Relaxed structures from a DFT study of AlH adsorbed on Al/Co-terminated CoAl(110)

They can include metastable forms and reference structures, such as a clean host or a free molecule. Learned potentials proposed many of the starting structures, and made any amorphous part.

A slab (Al33Co32H), relaxed in rev-vdW-DF2 with the first 32 atoms held:
66
Lattice="9.8332 0 0 -3.2777 9.2708 0 0 0 22.5" pbc="T T F"
Al 0 0 6
Co 2.458 0 6
Al 4.917 0 6
Co 7.375 0 6
Co -0.819 2.318 6
Al 1.639 2.318 6
Co 4.097 2.318 6
Al 6.555 2.318 6
Al -1.639 4.635 6
Co 0.819 4.635 6
Al 3.278 4.635 6
Co 5.736 4.635 6
Co -2.458 6.953 6
Al 0 6.953 6
Co 2.458 6.953 6
Al 4.917 6.953 6
Co 0.819 1.159 8.007
Al 3.278 1.159 8.007
Co 5.736 1.159 8.007
Al 8.194 1.159 8.007
Al 0 3.477 8.007
Co 2.458 3.477 8.007
Al 4.917 3.477 8.007
Co 7.375 3.477 8.007
Co -0.819 5.794 8.007
Al 1.639 5.794 8.007
Co 4.097 5.794 8.007
Al 6.555 5.794 8.007
Al -1.639 8.112 8.007
Co 0.819 8.112 8.007
Al 3.278 8.112 8.007
Co 5.736 8.112 8.007
Al 0.001 0.001 10.027
Co 2.451 0 10
Al 4.908 0.006 10.016
Co 7.379 -0.001 9.997
Co -0.817 2.311 10
Al 1.639 2.318 10.026
Co 4.095 2.324 10
Al 6.556 2.318 10.01
Al -1.629 4.629 10.016
Co 0.827 4.635 10
Al 3.277 4.634 10.027
Co 5.732 4.636 9.997
Co 2.46 6.949 9.997
Co -2.46 6.957 9.997
Al 0 6.953 10.01
Al 4.917 6.953 10.027
Co 5.73 1.19 11.933
Co 7.382 3.445 11.933
Co -0.787 5.798 11.933
Co 0.788 8.107 11.933
Co 0.817 1.155 11.954
Co 2.461 3.48 11.954
Co 4.111 5.812 11.99
Co 5.723 8.093 11.991
Al 3.279 1.158 12.139
Al -0.001 3.477 12.139
Al 6.61 5.756 12.062
Al 3.224 8.149 12.061
Al 8.193 1.132 12.17
Al 4.918 3.503 12.17
Al 1.664 5.804 12.171
Al -1.663 8.101 12.17
Al 4.916 6.95 13.903
H 4.915 6.954 15.495

A slab (Al33Co32H), relaxed in rev-vdW-DF2 with the first 32 atoms held:
66
Lattice="9.8332 0 0 -3.2777 9.2708 0 0 0 22.5" pbc="T T F"
Al 0 0 6
Co 2.458 0 6
Al 4.917 0 6
Co 7.375 0 6
Co -0.819 2.318 6
Al 1.639 2.318 6
Co 4.097 2.318 6
Al 6.555 2.318 6
Al -1.639 4.635 6
Co 0.819 4.635 6
Al 3.278 4.635 6
Co 5.736 4.635 6
Co -2.458 6.953 6
Al 0 6.953 6
Co 2.458 6.953 6
Al 4.917 6.953 6
Co 0.819 1.159 8.007
Al 3.278 1.159 8.007
Co 5.736 1.159 8.007
Al 8.194 1.159 8.007
Al 0 3.477 8.007
Co 2.458 3.477 8.007
Al 4.917 3.477 8.007
Co 7.375 3.477 8.007
Co -0.819 5.794 8.007
Al 1.639 5.794 8.007
Co 4.097 5.794 8.007
Al 6.555 5.794 8.007
Al -1.639 8.112 8.007
Co 0.819 8.112 8.007
Al 3.278 8.112 8.007
Co 5.736 8.112 8.007
Co 2.437 0.01 10.008
Co -0.803 2.301 10.008
Al 1.64 2.319 10.036
Co 4.089 2.327 10.004
Al 6.555 2.319 10.009
Co 0.831 4.631 10.004
Al 3.284 4.645 10.022
Co 5.731 4.635 9.996
Al 8.185 4.641 10.012
Co 2.46 6.949 9.996
Al 4.914 6.95 10.023
Al 0.001 6.953 10.009
Co 7.372 6.959 9.995
Al 1.647 9.264 10.012
Co 4.103 9.27 9.995
Al 6.547 9.259 10.022
Co 5.761 1.161 11.932
Co 7.353 3.473 11.932
Co -0.826 5.819 11.932
Co 0.824 8.09 11.932
Co 5.727 8.099 11.948
Al 3.35 1.116 12.044
Al -0.065 3.531 12.045
Co 2.461 3.48 12.009
Co 4.096 5.792 11.958
Co 0.797 1.127 12.066
Al 8.177 1.171 12.123
Al 6.557 5.788 12.147
Al -1.621 8.1 12.124
Al 3.271 8.111 12.147
Al 4.923 3.474 12.153
Al 1.634 5.8 12.153
H 0.546 0.777 13.556
Al 1.683 2.378 13.855

A slab (Al33Co32H), relaxed in rev-vdW-DF2 with the first 32 atoms held:
66
Lattice="9.8332 0 0 -3.2777 9.2708 0 0 0 22.5" pbc="T T F"
Al 0 0 6
Co 2.458 0 6
Al 4.917 0 6
Co 7.375 0 6
Co -0.819 2.318 6
Al 1.639 2.318 6
Co 4.097 2.318 6
Al 6.555 2.318 6
Al -1.639 4.635 6
Co 0.819 4.635 6
Al 3.278 4.635 6
Co 5.736 4.635 6
Co -2.458 6.953 6
Al 0 6.953 6
Co 2.458 6.953 6
Al 4.917 6.953 6
Co 0.819 1.159 8.007
Al 3.278 1.159 8.007
Co 5.736 1.159 8.007
Al 8.194 1.159 8.007
Al 0 3.477 8.007
Co 2.458 3.477 8.007
Al 4.917 3.477 8.007
Co 7.375 3.477 8.007
Co -0.819 5.794 8.007
Al 1.639 5.794 8.007
Co 4.097 5.794 8.007
Al 6.555 5.794 8.007
Al -1.639 8.112 8.007
Co 0.819 8.112 8.007
Al 3.278 8.112 8.007
Co 5.736 8.112 8.007
Al 0 0 10.027
Co 2.454 0 9.997
Co 7.383 0 10
Co -0.818 2.314 9.997
Al 1.638 2.317 10.028
Co 4.095 2.322 9.997
Al 6.555 2.318 10.01
Co 0.824 4.635 9.997
Al 3.279 4.637 10.026
Co 5.729 4.636 10
Al 8.185 4.642 10.015
Co 2.461 6.947 10
Co -2.461 6.96 10
Al 0 6.953 10.01
Al 4.917 6.954 10.026
Al 1.648 9.264 10.015
Co 5.768 1.162 11.932
Co 7.344 3.474 11.933
Co -0.828 5.825 11.932
Co 0.827 8.082 11.933
Co 0.833 1.179 11.994
Co 2.445 3.458 11.991
Co 4.093 5.789 11.952
Co 5.741 8.119 11.953
Al 3.331 1.122 12.062
Al -0.053 3.515 12.062
Al 6.555 5.794 12.139
Al 3.278 8.111 12.139
Al 8.219 1.171 12.169
Al 4.892 3.464 12.169
Al 1.635 5.768 12.169
Al -1.636 8.139 12.169
Al 1.64 2.32 13.907
H 1.638 2.31 15.499
